Relaxed point defects in SmSb3Se6 (P21/m)

Each is one defect in a periodic cell, named by the atoms that it adds and removes. Nearby atoms may have rearranged, and its site needn't be the most stable one. Unless it was free, the lattice is the bulk crystal's, which may come from another functional.

Sm in place of one Se atom (Sb18Se35Sm7, charge +1), relaxed in r2SCAN+rVV10:
60
Lattice="-0.2072 0 11.5008 11.6522 0 -0.1095 0 12.0014 0" pbc="T T T"
Sb 1.552 2.741 0.458
Se 7.383 3.067 0.512
Se 7.366 7.059 0.495
Se 7.36 11.009 0.513
Sb 1.853 6.924 0.69
Sb 1.829 10.985 0.716
Se 11.003 10.996 1.357
Se 10.904 3.006 1.54
Se 11.019 6.993 1.451
Sb 6.295 5.062 1.937
Sb 6.361 1.035 2.028
Sb 6.271 9.043 1.972
Se 2.473 0.979 2.36
Se 2.522 5.025 2.438
Se 2.501 8.965 2.424
Sb 0.103 4.936 3.497
Se 8.391 0.998 3.603
Se 8.351 5.047 3.609
Se 8.316 9.028 3.614
Sb 0.093 0.966 3.725
Sb 0.056 8.972 3.73
Se 5.193 3.043 4.095
Se 5.197 11.027 4.122
Se 5.191 7.065 4.185
Se 1.342 2.961 5.138
Se 1.329 7.153 5.222
Se 1.307 11.037 5.203
Sm 3.801 1.036 5.583
Sm 7.672 3.009 5.642
Sm 3.688 5.084 5.573
Sm 7.678 7.022 5.703
Sm 3.697 9.009 5.658
Sm 7.667 11 5.701
Se 10.095 4.899 6.202
Se 10.057 8.861 6.229
Se 10.032 0.994 6.273
Se 6.229 1.024 7.204
Se 6.183 4.989 7.219
Se 6.177 9.028 7.258
Se 3.177 3.067 7.757
Sb 11.129 3.11 7.751
Se 3.066 7.002 7.751
Sb 11.376 7.108 7.82
Se 3.138 11.028 7.801
Sb 11.093 11.097 7.966
Se 8.943 6.925 9.049
Se 8.765 10.96 9.105
Sm 1.846 1.074 9.185
Se 8.973 2.889 9.2
Sb 5.318 3.106 9.401
Sb 5.125 6.971 9.387
Sb 5.277 10.91 9.445
Se 0.349 9.001 9.919
Se 0.422 4.92 10.029
Sb 10.397 0.9 10.663
Se 4.12 1.043 10.845
Se 4.073 4.986 10.847
Sb 9.53 8.944 10.812
Se 4.053 9.004 10.833
Sb 9.618 4.946 10.903

Sm in place of one Se atom (Sb18Se35Sm7, charge +3), relaxed in r2SCAN+rVV10:
60
Lattice="-0.2072 0 11.5008 11.6522 0 -0.1095 0 12.0014 0" pbc="T T T"
Sb 1.758 6.982 0.403
Se 7.385 3.056 0.499
Se 7.373 7.034 0.458
Se 7.369 10.999 0.494
Sb 1.72 2.997 0.722
Sb 1.748 10.998 0.741
Se 10.998 6.996 1.367
Se 10.932 2.974 1.474
Se 10.955 11.001 1.477
Sb 6.3 5.044 1.927
Sb 6.309 9.016 1.949
Sb 6.373 1.028 2.013
Se 2.467 5.008 2.288
Se 2.481 8.971 2.317
Se 2.492 0.995 2.439
Se 8.407 1.001 3.585
Sb 0.051 5.005 3.637
Se 8.356 5.033 3.601
Sb 0.065 9.013 3.624
Se 8.365 8.998 3.609
Sb 0.057 1.015 3.701
Se 5.17 3.043 4.091
Se 5.173 11.003 4.101
Se 5.131 7.017 4.153
Se 1.336 6.979 5.064
Se 1.313 3.024 5.167
Se 1.277 10.983 5.174
Sm 3.809 1.021 5.604
Sm 7.63 3.005 5.622
Sm 7.623 11 5.636
Sm 3.732 5.038 5.684
Sm 7.6 7.006 5.65
Sm 3.74 8.995 5.676
Se 10.055 0.974 6.226
Se 10.115 4.955 6.238
Se 10.152 8.951 6.271
Se 6.236 1.007 7.199
Se 6.21 4.978 7.263
Se 6.215 9.022 7.258
Sb 11.118 3.01 7.71
Sb 11.12 10.942 7.743
Se 3.151 3.015 7.813
Se 3.037 7.016 7.769
Se 3.135 11.022 7.806
Sb 11.432 7.001 7.929
Se 8.994 6.98 9.089
Se 8.916 11.051 9.147
Se 8.94 2.944 9.154
Sm 1.873 1.016 9.278
Sb 5.322 3.07 9.425
Sb 5.117 6.998 9.395
Sb 5.297 10.925 9.455
Se 0.424 4.963 10.036
Se 0.402 9.005 9.987
Sb 10.049 0.981 10.725
Se 4.161 1.007 10.886
Se 4.095 4.977 10.858
Se 4.078 9.018 10.865
Sb 9.581 8.954 10.923
Sb 9.604 5.008 10.954

Sm in place of one Se atom (Sb18Se35Sm7, charge +5), relaxed in r2SCAN+rVV10:
60
Lattice="-0.2072 0 11.5008 11.6522 0 -0.1095 0 12.0014 0" pbc="T T T"
Sb 1.794 10.935 0.348
Sb 1.81 3.083 0.356
Se 7.369 3.004 0.623
Sb 1.863 7.014 0.614
Se 7.349 7.013 0.553
Se 7.297 11.056 0.625
Se 11.072 2.955 1.343
Se 11.056 11.055 1.35
Se 11.009 7.014 1.393
Se 3.149 0.986 1.499
Sb 6.305 5.065 2.029
Sb 6.293 8.942 2.046
Se 2.473 4.972 2.32
Se 2.471 9.04 2.313
Sb 6.148 0.996 2.695
Sb -0.008 4.997 3.469
Sb 0 9.041 3.481
Se 8.363 4.947 3.656
Se 8.365 9.052 3.655
Se 8.414 1.001 3.797
Sb 11.432 1.024 3.895
Se 5.266 2.988 4.29
Se 5.294 7.023 4.32
Se 5.277 11.036 4.275
Se 1.328 2.941 4.993
Se 1.207 7.032 5.032
Se 1.352 11.119 4.97
Sm 3.485 5.065 5.549
Sm 3.491 8.956 5.579
Sm 7.933 6.997 5.658
Sm 3.672 1.018 5.77
Sm 7.824 2.988 5.873
Sm 7.836 10.994 5.873
Se 10.138 4.95 6.246
Se 10.133 9.007 6.249
Se 10.146 0.954 6.362
Se 6.037 5.028 7.193
Se 6.045 8.99 7.219
Se 6.232 0.992 7.326
Se 2.948 3.072 7.747
Se 2.954 7.008 7.71
Sb 11.328 6.976 7.814
Se 2.95 10.959 7.752
Sb 11.384 3.092 7.903
Sb 11.392 10.878 7.911
Sb 5.127 3.422 9.009
Se 8.902 6.987 9.047
Sb 5.121 10.614 9.046
Se 8.963 2.965 9.071
Se 8.967 11.011 9.076
Sb 5.004 7.005 9.381
Se 0.367 5.045 9.936
Se 0.418 0.996 9.958
Se 0.341 8.906 9.96
Se 4.074 5.018 10.833
Se 4.066 8.975 10.83
Sb 9.554 4.944 10.857
Sb 9.531 8.976 10.856
Sb 9.648 0.958 10.969
Sm 5.368 1.07 11.173

Sm in place of one Se atom (Sb18Se35Sm7, charge -1), relaxed in r2SCAN+rVV10:
60
Lattice="-0.2072 0 11.5008 11.6522 0 -0.1095 0 12.0014 0" pbc="T T T"
Sb 1.534 2.885 0.409
Se 7.355 3.028 0.549
Sb 1.556 11.101 0.455
Se 7.337 7.008 0.552
Se 7.344 10.986 0.553
Sb 1.873 7.006 0.82
Se 11.02 7.025 1.506
Se 10.91 3.084 1.553
Se 10.913 10.973 1.572
Sb 6.25 4.991 1.992
Sb 6.249 9.01 1.994
Sb 6.348 1.009 2.101
Se 2.422 1.012 2.254
Se 2.511 5.012 2.471
Se 2.501 9.018 2.468
Sb 0.076 4.972 3.58
Se 8.303 4.969 3.627
Sb 0.068 9.031 3.608
Se 8.307 9.011 3.635
Sb 0.123 0.997 3.651
Se 8.377 0.997 3.68
Se 5.217 11.008 4.149
Se 5.22 3.019 4.163
Se 5.204 7.002 4.191
Se 1.328 2.995 5.18
Se 1.341 11.086 5.193
Se 1.301 7.077 5.26
Sm 3.75 1.01 5.542
Sm 3.616 5.064 5.584
Sm 3.651 8.953 5.589
Sm 7.712 6.986 5.701
Sm 7.716 3.006 5.782
Sm 7.706 10.974 5.775
Se 10.04 5.078 6.226
Se 10.073 8.956 6.247
Se 10.027 0.988 6.344
Se 6.185 0.993 7.204
Se 6.113 4.991 7.211
Se 6.141 8.977 7.212
Sb 11.296 6.966 7.694
Se 3.205 10.931 7.747
Se 3.157 3.046 7.758
Se 3.072 7.003 7.756
Sb 11.103 2.948 8.031
Sb 11.09 10.975 7.999
Se 8.868 7.005 9.041
Sm 1.938 0.954 9.12
Se 8.736 3.042 9.071
Se 8.745 10.981 9.079
Sb 5.29 3.105 9.418
Sb 5.129 6.976 9.364
Sb 5.313 10.865 9.441
Se 0.303 5.002 10.007
Se 0.294 9.016 10.023
Sb 10.868 1.015 10.54
Se 4.038 4.98 10.821
Sb 9.459 4.978 10.802
Se 4.044 8.991 10.824
Sb 9.44 9.019 10.791
Se 4.126 0.982 10.853

Sm in place of one Se atom (Sb18Se35Sm7, charge -3), loosely relaxed in r2SCAN+rVV10:
60
Lattice="-0.2072 0 11.5008 11.6522 0 -0.1095 0 12.0014 0" pbc="T T T"
Sb 1.494 2.868 0.365
Sb 1.572 11.106 0.399
Se 7.371 2.996 0.585
Se 7.355 7.016 0.586
Se 7.351 11.012 0.589
Sb 1.872 6.957 0.825
Se 11.025 7.034 1.522
Se 10.913 3.058 1.573
Se 10.939 10.98 1.576
Sb 6.201 4.965 1.968
Sb 6.256 9.011 1.996
Sb 6.302 1.018 2.124
Se 2.45 1.02 2.259
Se 2.498 4.977 2.481
Se 2.532 8.97 2.531
Sb 0.162 0.959 3.612
Sb 0.055 4.987 3.606
Se 8.251 4.972 3.603
Sb 0.114 9.045 3.554
Se 8.32 9.049 3.624
Se 8.343 1 3.693
Se 5.212 3.017 4.217
Se 5.166 6.966 4.181
Se 5.216 11.024 4.196
Se 1.355 2.969 5.224
Se 1.368 11.075 5.226
Se 1.32 7.003 5.298
Sm 3.737 1.01 5.628
Sm 3.637 8.951 5.578
Sm 3.626 5.035 5.674
Sm 7.681 7.043 5.66
Sm 7.767 3.042 5.808
Sm 7.706 10.986 5.795
Se 9.925 5.286 6.061
Se 10.038 0.976 6.287
Se 10.103 8.994 6.257
Se 6.227 1.013 7.234
Se 6.152 5.026 7.223
Se 6.144 8.989 7.183
Sb 11.296 6.932 7.595
Sb 11.503 2.829 7.712
Se 3.106 7.026 7.788
Se 3.223 10.916 7.762
Se 3.265 2.992 7.864
Sb 11.054 11.044 7.965
Se 8.865 2.976 8.913
Se 8.86 6.997 8.993
Se 8.717 10.953 9.065
Sm 1.846 0.871 9.197
Sb 5.488 3.158 9.413
Sb 5.164 7.036 9.397
Sb 5.301 10.942 9.491
Se 0.4 4.994 10.001
Se 0.315 9.036 10.026
Sb 10.816 1.02 10.537
Sb 9.517 4.871 10.58
Se 4.199 1.053 10.826
Se 4.111 5.014 10.812
Sb 9.476 8.972 10.751
Se 4.049 9.029 10.859

Sm in place of one Se atom (Sb18Se35Sm7, charge -2, atomic moments summing to 0.5 μB), relaxed in r2SCAN+rVV10:
60
Lattice="-0.2072 0 11.5008 11.6522 0 -0.1095 0 12.0014 0" pbc="T T T"
Sb 1.515 2.874 0.394
Sb 1.555 11.1 0.41
Se 7.356 3.013 0.56
Se 7.334 7.013 0.57
Se 7.335 10.996 0.571
Sb 1.885 6.982 0.848
Se 11.028 7.023 1.522
Se 10.909 3.079 1.564
Se 10.924 10.974 1.569
Sb 6.219 4.976 1.981
Sb 6.241 9.01 2
Sb 6.324 1.017 2.113
Se 2.427 1.014 2.249
Se 2.506 4.991 2.495
Se 2.52 8.993 2.509
Sb 0.141 0.988 3.636
Sb 0.064 4.975 3.604
Se 8.271 4.972 3.614
Sb 0.095 9.035 3.585
Se 8.305 9.029 3.627
Se 8.359 1.001 3.687
Se 5.216 3.016 4.189
Se 5.177 6.981 4.188
Se 5.209 11.018 4.166
Se 1.326 2.979 5.213
Se 1.349 11.085 5.207
Se 1.299 7.045 5.285
Sm 3.74 1.011 5.579
Sm 3.608 5.043 5.626
Sm 3.637 8.952 5.581
Sm 7.689 7.014 5.682
Sm 7.738 3.025 5.798
Sm 7.699 10.983 5.782
Se 9.961 5.204 6.138
Se 10.026 0.973 6.328
Se 10.07 8.985 6.251
Se 6.197 1.003 7.219
Se 6.12 5.006 7.217
Se 6.134 8.987 7.199
Sb 11.265 6.951 7.654
Se 3.2 3.012 7.81
Se 3.082 7.012 7.767
Se 3.205 10.925 7.751
Sb 11.268 2.897 7.931
Sb 11.057 10.981 7.996
Se 8.801 3.006 8.996
Se 8.847 7.011 9.033
Sm 1.861 0.909 9.146
Se 8.729 10.964 9.101
Sb 5.37 3.133 9.411
Sb 5.135 7.007 9.38
Sb 5.292 10.907 9.462
Se 0.329 4.994 9.987
Se 0.292 9.017 10.039
Sb 10.838 1.016 10.554
Sb 9.47 4.93 10.699
Se 4.136 1.021 10.83
Se 4.063 4.997 10.815
Se 4.034 9.011 10.839
Sb 9.451 8.999 10.81

Sb in place of one Se atom (Sb19Se35Sm6, charge -1), relaxed in r2SCAN+rVV10:
60
Lattice="-0.2072 0 11.5008 11.6522 0 -0.1095 0 12.0014 0" pbc="T T T"
Sb 1.832 3.003 0.445
Se 7.35 3.051 0.534
Se 7.349 7.021 0.532
Sb 1.856 11.022 0.479
Se 7.357 10.989 0.538
Sb 1.873 7.016 0.614
Se 11.039 3.022 1.394
Se 11.033 7.015 1.419
Se 11.053 11.001 1.412
Sb 6.331 1.016 2.007
Sb 6.271 5.021 1.994
Sb 6.275 9.018 1.993
Se 2.487 1.014 2.279
Se 2.485 5.034 2.394
Se 2.492 8.97 2.403
Sb 0.099 1.02 3.557
Se 8.387 0.994 3.632
Sb 0.088 5.023 3.602
Se 8.33 4.983 3.608
Sb 0.084 9.027 3.615
Se 8.332 9 3.615
Se 5.208 3.01 4.156
Se 5.192 7.019 4.176
Se 5.212 11.018 4.156
Se 1.317 3.026 5.099
Se 1.33 11.048 5.111
Se 1.293 7.033 5.184
Sm 3.751 1.012 5.678
Sm 7.694 2.993 5.701
Sm 3.721 5.025 5.671
Sm 7.692 6.983 5.677
Sm 3.728 9.007 5.682
Sm 7.699 10.987 5.706
Se 10.04 5.034 6.248
Se 10.048 8.913 6.242
Se 10.137 0.973 6.299
Se 6.232 0.987 7.238
Se 6.211 4.983 7.234
Se 6.22 8.989 7.235
Sb 11.277 6.973 7.726
Se 3.071 3.007 7.755
Sb 11.4 2.976 7.831
Se 3.079 7.008 7.763
Se 3.088 11.009 7.762
Sb 11.405 10.979 7.833
Se 8.963 3.019 9.064
Se 8.934 6.999 9.106
Se 8.969 10.975 9.055
Sb 5.139 2.997 9.371
Sb 5.136 6.979 9.372
Sb 5.151 10.967 9.38
Sb 0.584 0.985 9.966
Se 0.425 5.004 10.008
Se 0.428 8.988 10.012
Se 4.065 4.979 10.846
Se 4.071 8.976 10.849
Se 4.138 0.978 10.879
Sb 9.551 0.991 10.859
Sb 9.618 4.979 10.886
Sb 9.62 8.995 10.877

Sb in place of one Se atom (Sb19Se35Sm6, charge -2, atomic moments summing to 0.5 μB), loosely relaxed in r2SCAN+rVV10:
60
Lattice="-0.2072 0 11.5008 11.6522 0 -0.1095 0 12.0014 0" pbc="T T T"
Sb 1.834 2.977 0.419
Sb 1.846 11.035 0.438
Se 7.343 3.048 0.538
Se 7.333 7.02 0.549
Se 7.351 10.989 0.548
Sb 1.87 7.006 0.631
Se 11.051 3.01 1.41
Se 11.03 7.009 1.431
Se 11.061 11.008 1.409
Sb 6.323 1.012 2.021
Sb 6.23 5.008 1.986
Sb 6.247 9.018 1.994
Se 2.483 1.001 2.275
Se 2.463 5.025 2.403
Se 2.486 8.979 2.402
Sb 0.105 1.041 3.554
Se 8.388 1.001 3.632
Sb 0.073 5.034 3.62
Se 8.294 4.987 3.586
Sb 0.101 9.04 3.629
Se 8.308 9.017 3.602
Se 5.219 3.002 4.173
Se 5.175 7.019 4.174
Se 5.22 11.028 4.173
Se 1.349 2.993 5.102
Se 1.286 7.033 5.196
Se 1.348 10.986 5.173
Sm 3.735 1.01 5.683
Sm 7.732 3.006 5.712
Sm 3.704 5.016 5.663
Sm 7.694 7 5.66
Sm 3.701 9.012 5.681
Sm 7.723 10.998 5.721
Se 9.993 5.119 6.181
Se 10.018 8.909 6.223
Se 10.136 1.001 6.3
Se 6.238 0.999 7.232
Se 6.207 4.99 7.219
Se 6.221 8.994 7.226
Sb 11.238 6.971 7.721
Se 3.084 3.007 7.766
Sb 11.404 2.972 7.809
Se 3.091 7.007 7.763
Sb 11.485 10.925 7.832
Se 3.121 11.017 7.784
Se 8.979 3.016 9.048
Se 9.005 10.96 9.042
Se 8.925 6.989 9.139
Sb 5.157 3.015 9.374
Sb 5.151 6.992 9.358
Sb 5.192 10.98 9.389
Sb 0.584 0.992 9.943
Se 0.419 5.004 10.015
Se 0.415 8.975 10.022
Sb 9.558 0.961 10.837
Se 4.064 4.992 10.832
Se 4.077 8.99 10.837
Se 4.148 0.987 10.874
Sb 9.622 4.945 10.909
Sb 9.603 8.989 10.898
